Relaxed structures from a DFT study of these cases:
- (cyclopentadienyl)tris(dimethylamido)hafnium adsorbed on a full inhibitor layer of aniline (bound by aniline → C6H6N* + ½ H2; 1.9 per nm²), less one molecule per cell, on bare Ru(0001)
- the reaction HfCp(NMe2)3 → Hf(C5H5)(NMe2)2* + NMe2* (HfCp(NMe2)3 = (cyclopentadienyl)tris(dimethylamido)hafnium) at a full inhibitor layer of aniline (bound by aniline → C6H6N* + ½ H2; 1.9 per nm²) on bare Ru(0001)
- the reaction HfCp(NMe2)3 → C11H22HfN3* + H* (by C-H scission; HfCp(NMe2)3 = (cyclopentadienyl)tris(dimethylamido)hafnium) at a full inhibitor layer of aniline (bound by aniline → C6H6N* + ½ H2; 1.9 per nm²), less one molecule per cell, on bare Ru(0001)
- the reaction HfCp(NMe2)3 → C11H22HfN3* + H* (by C-H scission; HfCp(NMe2)3 = (cyclopentadienyl)tris(dimethylamido)hafnium) at a full inhibitor layer of aniline (bound by aniline → C6H6N* + ½ H2; 1.9 per nm²) on bare Ru(0001)
- (cyclopentadienyl)tris(dimethylamido)hafnium adsorbed on a full inhibitor layer of aniline (bound by aniline → C6H6N* + ½ H2; 1.9 per nm²) on bare Ru(0001)
- the reaction [C6H5N]H* + HfCp(NMe2)3 → [C6H5N]Hf(C5H5)(NMe2)2* + HNMe2 (HfCp(NMe2)3 = (cyclopentadienyl)tris(dimethylamido)hafnium) at a full inhibitor layer of aniline (bound by aniline → C6H6N* + ½ H2; 1.9 per nm²) on bare Ru(0001)

They can include metastable forms and reference structures, such as a clean host or a free molecule. Learned potentials proposed many of the starting structures, and made any amorphous part.

A slab (C29H41HfN6Ru100), relaxed in r2SCAN+rVV10 with the first 50 atoms held:
177
Lattice="13.485 0 0 -6.7425 11.6784 0 0 0 27.5" pbc="T T F"
Ru 0 1.557 6
Ru 2.697 1.557 6
Ru 5.394 1.557 6
Ru 8.091 1.557 6
Ru 10.788 1.557 6
Ru -1.349 3.893 6
Ru 1.348 3.893 6
Ru 4.045 3.893 6
Ru 6.742 3.893 6
Ru 9.439 3.893 6
Ru -2.697 6.229 6
Ru 0 6.229 6
Ru 2.697 6.229 6
Ru 5.394 6.229 6
Ru 8.091 6.229 6
Ru -4.046 8.564 6
Ru -1.349 8.564 6
Ru 1.348 8.564 6
Ru 4.045 8.564 6
Ru 6.742 8.564 6
Ru -5.394 10.9 6
Ru -2.697 10.9 6
Ru 0 10.9 6
Ru 2.697 10.9 6
Ru 5.394 10.9 6
Ru 1.348 0.779 8.126
Ru 4.045 0.779 8.126
Ru 6.742 0.779 8.126
Ru 9.439 0.779 8.126
Ru 12.136 0.779 8.126
Ru 0 3.114 8.126
Ru 2.697 3.114 8.126
Ru 5.394 3.114 8.126
Ru 8.091 3.114 8.126
Ru 10.788 3.114 8.126
Ru -1.349 5.45 8.126
Ru 1.348 5.45 8.126
Ru 4.045 5.45 8.126
Ru 6.742 5.45 8.126
Ru 9.439 5.45 8.126
Ru -2.697 7.786 8.126
Ru 0 7.786 8.126
Ru 2.697 7.786 8.126
Ru 5.394 7.786 8.126
Ru 8.091 7.786 8.126
Ru -4.046 10.121 8.126
Ru -1.349 10.121 8.126
Ru 1.348 10.121 8.126
Ru 4.045 10.121 8.126
Ru 6.742 10.121 8.126
Ru 2.689 1.561 10.24
Ru 8.097 1.551 10.247
Ru -1.35 3.893 10.226
Ru 4.054 3.893 10.248
Ru 6.745 3.882 10.246
Ru 5.398 6.229 10.223
Ru -1.344 8.558 10.242
Ru 4.041 8.563 10.242
Ru -2.693 10.901 10.228
Ru 5.4 1.547 10.262
Ru -0.004 1.553 10.252
Ru 10.797 1.554 10.254
Ru 1.345 3.902 10.25
Ru 9.441 3.899 10.253
Ru -2.706 6.232 10.263
Ru 0.004 6.219 10.267
Ru 2.696 6.232 10.259
Ru 8.085 6.234 10.275
Ru -4.045 8.567 10.266
Ru 1.348 8.565 10.259
Ru 6.745 8.563 10.253
Ru -5.389 10.905 10.258
Ru -0.002 10.907 10.265
Ru 2.699 10.908 10.257
Ru 5.398 10.9 10.258
Ru 12.141 0.727 12.305
Ru 1.34 0.781 12.296
Ru 4.031 0.83 12.318
Ru 9.45 0.754 12.289
Ru 0.033 3.089 12.312
Ru 2.702 3.117 12.267
Ru 5.409 3.114 12.293
Ru 8.116 3.086 12.27
Ru 10.774 3.101 12.34
Ru 4.049 5.441 12.314
Ru 6.781 5.394 12.344
Ru -1.364 5.499 12.344
Ru 9.45 5.458 12.299
Ru -2.678 7.791 12.29
Ru 0.04 7.802 12.283
Ru 2.663 7.833 12.303
Ru 5.39 7.816 12.308
Ru -4.046 10.134 12.322
Ru 1.395 10.103 12.292
Ru 4.041 10.151 12.288
Ru 6.721 10.157 12.293
Ru 6.779 0.8 12.363
Ru 1.365 5.462 12.358
Ru 8.104 7.791 12.36
Ru -1.311 10.082 12.355
C 2.954 0.01 14.413
C 5.45 0.076 14.448
C 4.174 0.769 14.449
C -1.275 2.583 14.42
C -0.011 3.27 14.444
C -2.488 4.718 14.446
C 0.006 4.721 14.447
C 5.594 4.736 14.411
C 4.285 6.818 14.414
C 6.776 6.932 14.445
C 5.491 7.606 14.435
N 6.592 0.82 14.493
C 10.964 3.283 14.49
C -1.25 5.442 14.496
N 1.211 5.355 14.498
C 4.314 5.391 14.46
C 6.815 5.485 14.493
N 7.908 7.693 14.499
C -2.522 9.586 14.452
C -3.79 10.257 14.473
C -1.282 10.302 14.503
H 2.03 0.522 14.689
H 12.208 1.53 14.694
H 5.646 3.677 14.681
H 10.089 5.251 14.732
H 3.364 7.316 14.716
H -2.514 8.531 14.732
H 7.378 0.251 14.811
H 3.441 4.864 14.827
H 1.07 6.333 14.757
H 8.695 7.107 14.78
H 3.152 10.594 14.843
H 4.164 1.769 14.872
H 0.853 2.777 14.88
H 10.094 2.783 14.902
H 7.701 5.007 14.901
H -1.232 6.45 14.903
H 5.458 8.582 14.905
H -4.653 9.724 14.854
H -0.397 9.825 14.912
H 6.743 10.285 15.06
H 5.228 11.159 15.249
H 1.564 8.711 15.846
C 2.733 10.596 15.843
C 6.129 10.86 15.784
H -0.031 0.089 16.024
C 1.876 9.605 16.369
H 10.277 0.794 16.746
H 2.697 5.908 16.835
C 2.92 11.587 16.839
H 5.106 5.978 16.958
H 7.669 9.056 17.012
N 5.824 10.099 16.969
H 1.734 7.158 17.642
C 7.068 9.736 17.635
C 2.67 6.6 17.689
H 5.925 7.348 17.711
N 3.815 7.485 17.699
C 1.539 9.971 17.693
C 5.042 6.708 17.778
Hf 4.016 9.513 17.779
H -5.803 10.629 17.828
C 2.181 11.201 17.983
H 0.914 9.413 18.375
H 2.64 5.982 18.6
H 6.874 9.251 18.594
H 5.103 6.146 18.722
H 8.862 0.065 18.915
H 11.778 0.016 19.43
N 4.47 9.693 19.756
C 4.899 10.985 20.252
H 4.003 7.772 20.438
C 4.308 8.742 20.832
H 5.862 10.912 20.78
H 4.174 11.42 20.958
H 5.247 8.608 21.392
H 3.549 9.069 21.56

A slab (C29H41HfN6Ru100), relaxed in r2SCAN+rVV10 with the first 50 atoms held:
177
Lattice="13.485 0 0 -6.7425 11.6784 0 0 0 27.5" pbc="T T F"
Ru 0 1.557 6
Ru 2.697 1.557 6
Ru 5.394 1.557 6
Ru 8.091 1.557 6
Ru 10.788 1.557 6
Ru -1.349 3.893 6
Ru 1.348 3.893 6
Ru 4.045 3.893 6
Ru 6.742 3.893 6
Ru 9.439 3.893 6
Ru -2.697 6.229 6
Ru 0 6.229 6
Ru 2.697 6.229 6
Ru 5.394 6.229 6
Ru 8.091 6.229 6
Ru -4.046 8.564 6
Ru -1.349 8.564 6
Ru 1.348 8.564 6
Ru 4.045 8.564 6
Ru 6.742 8.564 6
Ru -5.394 10.9 6
Ru -2.697 10.9 6
Ru 0 10.9 6
Ru 2.697 10.9 6
Ru 5.394 10.9 6
Ru 1.348 0.779 8.126
Ru 4.045 0.779 8.126
Ru 6.742 0.779 8.126
Ru 9.439 0.779 8.126
Ru 12.136 0.779 8.126
Ru 0 3.114 8.126
Ru 2.697 3.114 8.126
Ru 5.394 3.114 8.126
Ru 8.091 3.114 8.126
Ru 10.788 3.114 8.126
Ru -1.349 5.45 8.126
Ru 1.348 5.45 8.126
Ru 4.045 5.45 8.126
Ru 6.742 5.45 8.126
Ru 9.439 5.45 8.126
Ru -2.697 7.786 8.126
Ru 0 7.786 8.126
Ru 2.697 7.786 8.126
Ru 5.394 7.786 8.126
Ru 8.091 7.786 8.126
Ru -4.046 10.121 8.126
Ru -1.349 10.121 8.126
Ru 1.348 10.121 8.126
Ru 4.045 10.121 8.126
Ru 6.742 10.121 8.126
Ru 2.69 1.562 10.24
Ru 8.098 1.551 10.247
Ru -1.349 3.894 10.225
Ru 4.054 3.892 10.248
Ru 6.746 3.882 10.246
Ru 5.399 6.229 10.223
Ru -1.343 8.558 10.242
Ru 4.043 8.564 10.242
Ru -2.692 10.901 10.228
Ru 5.4 1.547 10.261
Ru -0.004 1.554 10.252
Ru 10.799 1.553 10.254
Ru 1.346 3.903 10.25
Ru 9.441 3.9 10.253
Ru -2.705 6.232 10.262
Ru 0.004 6.219 10.267
Ru 2.697 6.233 10.26
Ru 8.085 6.235 10.275
Ru -4.045 8.567 10.266
Ru 1.349 8.564 10.259
Ru 6.746 8.563 10.253
Ru -5.389 10.904 10.258
Ru -0.002 10.907 10.264
Ru 2.7 10.908 10.257
Ru 5.397 10.901 10.258
Ru 12.142 0.727 12.306
Ru 1.341 0.782 12.295
Ru 4.031 0.83 12.318
Ru 9.451 0.755 12.289
Ru 0.034 3.089 12.315
Ru 2.703 3.117 12.268
Ru 5.41 3.114 12.293
Ru 8.117 3.086 12.271
Ru 10.775 3.101 12.337
Ru 4.05 5.44 12.312
Ru 6.782 5.393 12.344
Ru -1.365 5.498 12.345
Ru 9.451 5.459 12.299
Ru -2.677 7.792 12.29
Ru 0.041 7.803 12.282
Ru 2.664 7.834 12.303
Ru 5.391 7.816 12.311
Ru -4.045 10.134 12.321
Ru 1.396 10.103 12.291
Ru 4.039 10.151 12.29
Ru 6.722 10.157 12.294
Ru 6.782 0.8 12.363
Ru 1.367 5.463 12.359
Ru 8.105 7.792 12.359
Ru -1.31 10.082 12.355
C 2.964 0.013 14.414
C 5.46 0.073 14.448
C 4.185 0.77 14.448
C -1.262 2.59 14.422
C 0 3.278 14.447
C -2.478 4.725 14.436
C 0.016 4.73 14.448
C 5.602 4.741 14.408
C 4.296 6.827 14.408
C 6.788 6.935 14.446
C 5.503 7.613 14.436
C -2.518 9.585 14.447
N 6.602 0.817 14.494
C 10.975 3.289 14.484
C -1.241 5.45 14.494
N 1.22 5.364 14.5
C 4.322 5.399 14.456
C 6.824 5.487 14.492
N 7.921 7.693 14.501
C -3.784 10.261 14.471
C -1.276 10.299 14.502
H 2.042 0.527 14.69
H 12.223 1.538 14.701
H 5.651 3.682 14.679
H 10.098 5.256 14.722
H 3.376 7.328 14.709
H -2.512 8.53 14.729
H 7.388 0.247 14.811
H 3.449 4.875 14.83
H 1.079 6.342 14.758
H 8.708 7.105 14.777
H 4.178 1.769 14.871
H 0.865 2.787 14.882
H 10.109 2.791 14.908
H 7.71 5.006 14.896
H -1.228 6.458 14.9
H 5.471 8.589 14.907
H -4.645 9.729 14.857
H -0.393 9.819 14.909
H 3.235 10.757 14.879
H 6.783 10.282 15.039
H 5.298 11.195 15.258
H 1.627 8.853 15.798
C 6.199 10.872 15.776
C 2.815 10.723 15.878
H 0.068 0.085 16.006
C 1.945 9.722 16.36
H 2.689 5.973 16.818
H 10.383 0.87 16.86
C 3.013 11.67 16.914
H 5.112 6.017 16.972
H 7.71 9.024 16.996
N 5.894 10.118 16.965
H 1.739 7.251 17.597
C 7.136 9.726 17.619
C 2.661 6.672 17.667
N 3.821 7.535 17.694
C 1.605 10.041 17.696
C 5.034 6.739 17.797
H 5.928 7.368 17.761
Hf 4.076 9.557 17.776
H -5.709 10.604 17.795
C 2.262 11.25 18.038
H 0.969 9.464 18.352
H 2.601 6.061 18.581
H 6.938 9.257 18.584
H 5.061 6.169 18.739
H 8.948 0.075 18.992
H 5.272 11.666 19.423
N 4.553 9.717 19.75
C 5.055 10.981 20.249
H 3.918 7.843 20.431
C 4.284 8.791 20.827
H 5.989 10.846 20.815
H 4.337 11.477 20.921
H 5.192 8.59 21.417
H 3.53 9.183 21.528

A slab (C29H41HfN6Ru100), relaxed in r2SCAN+rVV10 with the first 50 atoms held:
177
Lattice="13.485 0 0 -6.7425 11.6784 0 0 0 27.5" pbc="T T F"
Ru 0 1.557 6
Ru 2.697 1.557 6
Ru 5.394 1.557 6
Ru 8.091 1.557 6
Ru 10.788 1.557 6
Ru -1.349 3.893 6
Ru 1.348 3.893 6
Ru 4.045 3.893 6
Ru 6.742 3.893 6
Ru 9.439 3.893 6
Ru -2.697 6.229 6
Ru 0 6.229 6
Ru 2.697 6.229 6
Ru 5.394 6.229 6
Ru 8.091 6.229 6
Ru -4.046 8.564 6
Ru -1.349 8.564 6
Ru 1.348 8.564 6
Ru 4.045 8.564 6
Ru 6.742 8.564 6
Ru -5.394 10.9 6
Ru -2.697 10.9 6
Ru 0 10.9 6
Ru 2.697 10.9 6
Ru 5.394 10.9 6
Ru 1.348 0.779 8.126
Ru 4.045 0.779 8.126
Ru 6.742 0.779 8.126
Ru 9.439 0.779 8.126
Ru 12.136 0.779 8.126
Ru 0 3.114 8.126
Ru 2.697 3.114 8.126
Ru 5.394 3.114 8.126
Ru 8.091 3.114 8.126
Ru 10.788 3.114 8.126
Ru -1.349 5.45 8.126
Ru 1.348 5.45 8.126
Ru 4.045 5.45 8.126
Ru 6.742 5.45 8.126
Ru 9.439 5.45 8.126
Ru -2.697 7.786 8.126
Ru 0 7.786 8.126
Ru 2.697 7.786 8.126
Ru 5.394 7.786 8.126
Ru 8.091 7.786 8.126
Ru -4.046 10.121 8.126
Ru -1.349 10.121 8.126
Ru 1.348 10.121 8.126
Ru 4.045 10.121 8.126
Ru 6.742 10.121 8.126
Ru -0.009 1.557 10.245
Ru 2.684 1.566 10.234
Ru -1.351 3.894 10.227
Ru 1.342 3.903 10.249
Ru 4.053 3.892 10.248
Ru 6.746 3.882 10.245
Ru 9.441 3.9 10.248
Ru 5.397 6.223 10.22
Ru -1.349 8.557 10.233
Ru 4.042 8.571 10.237
Ru 6.748 8.558 10.24
Ru -5.39 10.902 10.242
Ru -2.694 10.897 10.217
Ru 5.403 10.889 10.248
Ru 5.398 1.55 10.252
Ru 8.098 1.549 10.267
Ru 10.786 1.55 10.259
Ru -2.709 6.234 10.261
Ru 0 6.217 10.264
Ru 2.692 6.23 10.259
Ru 8.084 6.229 10.271
Ru -4.046 8.56 10.257
Ru 1.344 8.569 10.262
Ru 0.001 10.901 10.277
Ru 2.714 10.897 10.275
Ru 1.343 0.784 12.291
Ru 4.011 0.835 12.286
Ru 6.728 0.819 12.338
Ru 9.43 0.772 12.337
Ru 12.171 0.764 12.293
Ru 0.026 3.084 12.33
Ru 2.694 3.124 12.262
Ru 5.404 3.113 12.288
Ru 8.117 3.101 12.271
Ru 10.778 3.111 12.334
Ru 4.045 5.441 12.316
Ru 6.779 5.395 12.342
Ru -1.369 5.506 12.338
Ru 9.447 5.458 12.296
Ru -2.685 7.795 12.284
Ru 0.013 7.801 12.271
Ru 2.67 7.792 12.274
Ru 5.395 7.802 12.291
Ru 8.101 7.786 12.35
Ru -4.069 10.128 12.3
Ru -1.339 10.1 12.337
Ru 1.376 10.109 12.342
Ru 6.738 10.133 12.291
Ru 1.362 5.474 12.352
Ru 4.003 10.109 12.436
H 5.389 10.88 13.336
C 2.992 10.494 14.229
C 2.78 0.037 14.363
C 5.268 0.169 14.405
C 3.982 0.825 14.42
N 6.386 0.96 14.423
C -2.456 4.739 14.431
C 5.596 4.735 14.431
C 4.297 6.821 14.378
C 6.786 6.926 14.443
C 5.506 7.607 14.412
C -2.65 9.646 14.44
C -1.165 2.647 14.457
C 11.043 3.305 14.482
C 0.066 3.374 14.468
C 0.032 4.823 14.45
C 4.32 5.394 14.463
C -1.246 5.503 14.49
N 1.216 5.49 14.499
C 6.819 5.48 14.499
N 7.919 7.684 14.497
C -3.926 10.287 14.451
C -1.426 10.391 14.466
H 1.839 0.531 14.628
H 10.635 0.799 14.748
H 5.644 3.677 14.703
H 10.1 5.24 14.709
H 1.037 6.472 14.714
H 3.378 7.325 14.671
H -2.616 8.595 14.734
H 7.182 0.45 14.797
H 12.373 1.607 14.763
H 3.945 1.833 14.82
H 3.441 4.882 14.838
H 8.705 7.095 14.773
H 1.629 8.781 14.768
H -4.785 9.721 14.788
C 9.864 0.072 14.942
H 10.19 2.799 14.921
H 0.955 2.918 14.893
H 7.71 5.001 14.891
H -1.266 6.516 14.88
H 5.479 8.597 14.856
H -0.54 9.932 14.876
C 1.947 9.799 14.954
H 6.054 11.201 15.156
C 8.925 0.15 15.997
H 7.374 10.423 16.025
C 1.453 10.619 16.01
C 6.512 11.093 16.14
H 0.162 0.397 16.456
H 2.358 6.389 16.623
H 8.776 0.983 16.67
H 0.662 10.374 16.707
H 4.78 6.324 17.019
Hf 3.619 10.021 16.982
H 1.454 7.854 17.06
N 5.579 10.561 17.103
C 2.323 7.24 17.319
N 3.544 8.018 17.287
H 5.609 7.774 17.602
C 4.682 7.203 17.671
H 2.138 6.826 18.322
H 7.101 9.684 18.281
C 6.256 10.382 18.38
H 10.48 0.853 18.453
H 4.576 6.835 18.703
H 6.665 11.335 18.748
N 3.055 10.578 18.848
H 5.576 9.988 19.137
C 9.972 0.284 19.238
H 9.012 0.781 19.449
H 2.387 8.753 19.625
C 2.492 9.796 19.923
H 10.588 0.365 20.145
H 1.501 10.168 20.226
H 3.131 9.831 20.819

A slab (C29H41HfN6Ru100), relaxed in r2SCAN+rVV10 with the first 50 atoms held:
177
Lattice="13.485 0 0 -6.7425 11.6784 0 0 0 27.5" pbc="T T F"
Ru 0 1.557 6
Ru 2.697 1.557 6
Ru 5.394 1.557 6
Ru 8.091 1.557 6
Ru 10.788 1.557 6
Ru -1.349 3.893 6
Ru 1.348 3.893 6
Ru 4.045 3.893 6
Ru 6.742 3.893 6
Ru 9.439 3.893 6
Ru -2.697 6.229 6
Ru 0 6.229 6
Ru 2.697 6.229 6
Ru 5.394 6.229 6
Ru 8.091 6.229 6
Ru -4.046 8.564 6
Ru -1.349 8.564 6
Ru 1.348 8.564 6
Ru 4.045 8.564 6
Ru 6.742 8.564 6
Ru -5.394 10.9 6
Ru -2.697 10.9 6
Ru 0 10.9 6
Ru 2.697 10.9 6
Ru 5.394 10.9 6
Ru 1.348 0.779 8.126
Ru 4.045 0.779 8.126
Ru 6.742 0.779 8.126
Ru 9.439 0.779 8.126
Ru 12.136 0.779 8.126
Ru 0 3.114 8.126
Ru 2.697 3.114 8.126
Ru 5.394 3.114 8.126
Ru 8.091 3.114 8.126
Ru 10.788 3.114 8.126
Ru -1.349 5.45 8.126
Ru 1.348 5.45 8.126
Ru 4.045 5.45 8.126
Ru 6.742 5.45 8.126
Ru 9.439 5.45 8.126
Ru -2.697 7.786 8.126
Ru 0 7.786 8.126
Ru 2.697 7.786 8.126
Ru 5.394 7.786 8.126
Ru 8.091 7.786 8.126
Ru -4.046 10.121 8.126
Ru -1.349 10.121 8.126
Ru 1.348 10.121 8.126
Ru 4.045 10.121 8.126
Ru 6.742 10.121 8.126
Ru 2.689 1.565 10.229
Ru -1.35 3.895 10.228
Ru 4.054 3.892 10.248
Ru 6.748 3.883 10.247
Ru 5.4 6.225 10.221
Ru -1.346 8.557 10.232
Ru 4.046 8.568 10.234
Ru 6.748 8.554 10.241
Ru -2.694 10.898 10.219
Ru 5.398 1.549 10.253
Ru 8.101 1.549 10.267
Ru -0.005 1.558 10.253
Ru 10.786 1.555 10.254
Ru 1.342 3.902 10.25
Ru 9.441 3.899 10.251
Ru -2.706 6.234 10.261
Ru 0.001 6.218 10.264
Ru 2.694 6.229 10.259
Ru 8.085 6.231 10.272
Ru -4.045 8.563 10.258
Ru 1.344 8.568 10.263
Ru -5.387 10.901 10.252
Ru 0.004 10.901 10.275
Ru 2.714 10.896 10.273
Ru 5.399 10.891 10.251
Ru 1.352 0.796 12.306
Ru 4.014 0.837 12.298
Ru 6.738 0.819 12.329
Ru 9.449 0.762 12.342
Ru 12.153 0.753 12.284
Ru 0.028 3.102 12.328
Ru 2.694 3.122 12.263
Ru 5.404 3.113 12.289
Ru 8.122 3.1 12.274
Ru 10.783 3.115 12.331
Ru 4.052 5.44 12.311
Ru 6.783 5.395 12.342
Ru -1.368 5.511 12.347
Ru 9.454 5.461 12.297
Ru -2.681 7.8 12.283
Ru 0.017 7.802 12.272
Ru 2.676 7.791 12.273
Ru 5.395 7.813 12.298
Ru -4.048 10.129 12.304
Ru -1.329 10.097 12.339
Ru 1.384 10.108 12.341
Ru 6.718 10.126 12.291
Ru 1.367 5.475 12.353
Ru 8.107 7.79 12.352
Ru 4.022 10.121 12.377
H 0.001 -0.001 13.342
C 3.076 10.524 14.205
C 2.836 0.058 14.399
C 5.321 0.169 14.403
C 4.04 0.833 14.435
N 6.438 0.959 14.414
C 5.607 4.747 14.428
C -2.45 4.786 14.42
C 4.311 6.837 14.38
C 6.803 6.936 14.443
C 5.522 7.618 14.416
C -2.615 9.654 14.443
C -1.18 2.682 14.472
C 11.036 3.348 14.482
C 0.057 3.394 14.468
C 0.04 4.844 14.454
C 4.332 5.409 14.46
C -1.231 5.536 14.494
N 1.231 5.497 14.503
C 6.831 5.49 14.496
N 7.935 7.695 14.499
C -3.885 10.307 14.458
C -1.386 10.389 14.467
H 1.909 0.561 14.676
H 10.691 0.837 14.737
H 5.652 3.689 14.699
H 10.111 5.296 14.697
H 1.064 6.481 14.718
H 3.396 7.342 14.678
H -2.589 8.602 14.733
H 1.713 8.801 14.739
H 7.24 0.447 14.769
H 12.351 1.643 14.778
H 4.017 1.843 14.831
H 3.453 4.898 14.834
H 8.722 7.107 14.773
H -4.747 9.747 14.795
C 9.918 0.108 14.91
H 0.944 2.928 14.886
H 10.176 2.853 14.919
H 7.72 5.006 14.891
H -1.242 6.55 14.883
H 5.496 8.607 14.861
C 2.018 9.825 14.918
H -0.501 9.919 14.866
H 5.911 10.869 15.08
C 8.965 0.18 15.956
H 7.29 10.234 15.98
C 1.499 10.646 15.961
C 6.445 10.932 16.03
H 0.122 0.272 16.117
H 8.791 1.022 16.613
H 2.442 6.406 16.629
H 0.698 10.399 16.645
H 4.871 6.385 17.024
H 1.514 7.862 17.041
Hf 3.635 10.058 16.999
N 5.579 10.618 17.139
C 2.387 7.26 17.318
N 3.599 8.054 17.298
H 5.661 7.847 17.64
C 4.746 7.254 17.686
H 2.192 6.852 18.321
H 7.158 9.996 18.395
C 6.307 10.694 18.392
H 10.4 0.895 18.452
H 13.461 0.024 18.553
H 4.632 6.871 18.711
N 3.048 10.597 18.858
C 9.899 0.315 19.233
H 5.661 10.446 19.234
H 8.916 0.774 19.419
H 2.458 8.753 19.651
C 2.504 9.804 19.936
H 10.494 0.432 20.151
H 1.49 10.131 20.212
H 3.123 9.884 20.842

A slab (C29H41HfN6Ru100), relaxed in r2SCAN+rVV10 with the first 50 atoms held:
177
Lattice="13.485 0 0 -6.7425 11.6784 0 0 0 27.5" pbc="T T F"
Ru 0 1.557 6
Ru 2.697 1.557 6
Ru 5.394 1.557 6
Ru 8.091 1.557 6
Ru 10.788 1.557 6
Ru -1.349 3.893 6
Ru 1.348 3.893 6
Ru 4.045 3.893 6
Ru 6.742 3.893 6
Ru 9.439 3.893 6
Ru -2.697 6.229 6
Ru 0 6.229 6
Ru 2.697 6.229 6
Ru 5.394 6.229 6
Ru 8.091 6.229 6
Ru -4.046 8.564 6
Ru -1.349 8.564 6
Ru 1.348 8.564 6
Ru 4.045 8.564 6
Ru 6.742 8.564 6
Ru -5.394 10.9 6
Ru -2.697 10.9 6
Ru 0 10.9 6
Ru 2.697 10.9 6
Ru 5.394 10.9 6
Ru 1.348 0.779 8.126
Ru 4.045 0.779 8.126
Ru 6.742 0.779 8.126
Ru 9.439 0.779 8.126
Ru 12.136 0.779 8.126
Ru 0 3.114 8.126
Ru 2.697 3.114 8.126
Ru 5.394 3.114 8.126
Ru 8.091 3.114 8.126
Ru 10.788 3.114 8.126
Ru -1.349 5.45 8.126
Ru 1.348 5.45 8.126
Ru 4.045 5.45 8.126
Ru 6.742 5.45 8.126
Ru 9.439 5.45 8.126
Ru -2.697 7.786 8.126
Ru 0 7.786 8.126
Ru 2.697 7.786 8.126
Ru 5.394 7.786 8.126
Ru 8.091 7.786 8.126
Ru -4.046 10.121 8.126
Ru -1.349 10.121 8.126
Ru 1.348 10.121 8.126
Ru 4.045 10.121 8.126
Ru 6.742 10.121 8.126
Ru 2.684 1.562 10.245
Ru -1.341 3.89 10.245
Ru 4.049 3.89 10.242
Ru 6.745 3.879 10.242
Ru 5.397 6.222 10.219
Ru -1.349 8.554 10.236
Ru 4.037 8.562 10.246
Ru 6.742 8.555 10.248
Ru -2.694 10.903 10.225
Ru 2.701 10.891 10.244
Ru 5.386 10.91 10.238
Ru 5.394 1.548 10.265
Ru -0.011 1.566 10.274
Ru 8.085 1.554 10.255
Ru 10.805 1.565 10.261
Ru 1.332 3.898 10.259
Ru 9.44 3.893 10.254
Ru -2.704 6.231 10.259
Ru -0.001 6.211 10.255
Ru 2.694 6.23 10.256
Ru 8.087 6.23 10.271
Ru -4.046 8.563 10.262
Ru 1.347 8.567 10.253
Ru -5.382 10.913 10.251
Ru -0.003 10.91 10.263
Ru 12.108 0.7 12.345
Ru 1.358 0.795 12.294
Ru 4.02 0.833 12.334
Ru 9.408 0.782 12.26
Ru 2.701 3.122 12.269
Ru 5.405 3.123 12.292
Ru 8.113 3.091 12.272
Ru 10.765 3.109 12.337
Ru 4.049 5.439 12.32
Ru 6.782 5.389 12.346
Ru 9.458 5.448 12.288
Ru -2.692 7.796 12.286
Ru 0.032 7.806 12.267
Ru 2.663 7.836 12.291
Ru 5.392 7.788 12.287
Ru -4.045 10.129 12.32
Ru -1.311 10.089 12.327
Ru 1.381 10.084 12.282
Ru 6.762 10.132 12.255
Ru 4.074 10.152 12.348
Ru 6.77 0.796 12.372
Ru 0.018 3.082 12.41
Ru -1.389 5.506 12.364
Ru 1.378 5.488 12.355
Ru 8.095 7.788 12.356
N 4.753 11.216 14.076
C 2.947 0.068 14.425
H 9.638 0.525 14.417
C 5.688 4.655 14.394
C -2.334 4.903 14.419
C 4.277 6.668 14.416
C 6.765 6.907 14.434
C 5.448 7.514 14.408
C -2.647 9.576 14.425
H 6.592 10.125 14.358
C 5.44 0.002 14.455
N 6.617 0.689 14.527
C 4.203 0.762 14.468
H 10.285 2.877 14.48
C 0.214 3.534 14.539
C 0.162 4.985 14.461
C 4.376 5.252 14.468
C 6.872 5.467 14.479
C -1.12 5.669 14.456
N 1.334 5.656 14.524
N 7.865 7.718 14.507
C -1.365 10.23 14.475
C -3.872 10.314 14.476
C -0.999 2.793 14.563
H 1.15 6.655 14.645
H 2.052 0.63 14.702
C 11.197 3.464 14.728
H 5.784 3.598 14.661
H 10.223 5.427 14.667
H 3.339 7.123 14.723
H -2.69 8.519 14.697
H 7.368 0.036 14.755
H -0.946 1.751 14.85
H 7.799 5.041 14.849
H -1.129 6.7 14.803
H 8.669 7.156 14.79
H 4.25 1.761 14.889
H 1.136 3.111 14.928
H 3.535 4.686 14.85
H 5.354 8.479 14.878
H -0.512 9.696 14.885
H -4.756 9.816 14.858
C 5.866 10.764 14.899
C 10.442 0.004 14.97
H 6.433 11.608 15.317
H 7.738 3.023 15.499
H 3.227 10.835 15.487
H 10.829 0.702 15.724
H 5.518 10.153 15.746
H 8.997 1.974 16.122
C 8.249 2.718 16.418
H -0.486 5.988 16.757
H 7.517 2.197 17.048
H 7.068 4.935 16.999
Hf 10.852 3.612 17.089
N 8.864 3.842 17.129
H -0.292 1.787 17.349
C -1.07 5.553 17.549
H -2.945 6.757 17.543
H 12.546 0.171 17.622
C 7.855 4.697 17.722
N 11.125 1.719 17.775
C 12.475 1.218 17.948
C -2.353 5.963 17.976
H 8.289 5.635 18.063
H 3.426 11.539 18.071
H 0.292 3.962 18.292
H 9.17 1.284 18.416
C -0.649 4.485 18.375
C 10.179 0.881 18.482
H 7.374 4.201 18.577
H -0.685 1.258 19
C -2.719 5.147 19.077
C -1.664 4.241 19.326
H 10.441 0.799 19.548
H 9.842 5.198 19.63
H -1.654 3.474 20.086
